Computed properties of SnPbSi2S6 (P312)

SnPbSi2S6 was modelled from SnSiTe3 (P-31m; itself a constructed crystal) by replacing 50% of the Sn by Pb in an ordered pattern, then replacing Te by S.

Our DFT code relaxed the cell in r2SCAN+rVV10, with our DFT code's soft PAW datasets, plane waves to 500 eV, Gaussian smearing of 0.1 eV. That geometry also served for the hybrid HSE06 (VASP) and HLE17 (VASP). A copy was also relaxed with rVV10 (our DFT code).

Computing times, on virtual CPUs of a shared Intel Xeon server
Method | k-points | One run
r2SCAN+rVV10 (our DFT code) | 5×5×4 | 73 s on 1 CPU
rVV10 (our DFT code) | 5×5×4 | 55 s on 1 CPU
HLE17 (VASP) | 5×5×4 | not given
HISS (our DFT code) | 3×3×2 | 98 s on 1 CPU
HSE06 (VASP) | 3×3×2 | not given
One run is the wall time to compute the 10-atom cell from scratch, at fixed geometry with those k-points, plus any analysis of its bands, orbitals and charges, which differs between methods.

Spin-orbit coupling is left out of the properties listed below, though the crystal holds Pb. The formation energy's elemental references include the S8 molecule. HLE17 is the meta-GGA TPSS with its exchange raised by a quarter and its correlation halved, for band gaps.

Band gap (eV): r2SCAN+rVV10 gives 0.66, HSE06 gives 1.13, rVV10 gives 0.22, HLE17 gives 0.78
Formation energy (eV/atom): r2SCAN+rVV10 gives −0.652, rVV10 gives −0.596
Volume per atom (Å³): r2SCAN+rVV10 gives 23.91, rVV10 gives 24.55
Bulk modulus (GPa): rVV10 gives 29
Harmonic-mean hole mass (m_e): r2SCAN+rVV10 gives 1.39, HLE17 gives 1.81
Shear modulus (GPa): rVV10 gives 9
Highest TO phonon at Γ (cm⁻¹): r2SCAN+rVV10 gives 560, rVV10 gives 520

In r2SCAN+rVV10 the gap is indirect; the valence edge is mainly S p; the conduction edge is mainly S p and Sn s.

At 0 K, r2SCAN+rVV10 finds no imaginary vibration at the zone centre.

The crystal is trigonal (P312). Its primitive cell in extended XYZ format, in Å:
10
Lattice="6.3992 0 0 -3.1996 5.5418 0 0 0 6.7431" pbc="T T T"
Si 0 0 1.141
Si 0 0 5.602
Pb 0 3.695 0
Sn 3.2 1.847 0
S 2.036 0.242 1.743
S 4.363 0.242 5
S 5.172 1.643 1.743
S 4.008 3.657 5
S 2.391 3.657 1.743
S 1.228 1.643 5

Sn has 6 S at 2.64 Å; Pb has 6 S at 2.96 Å.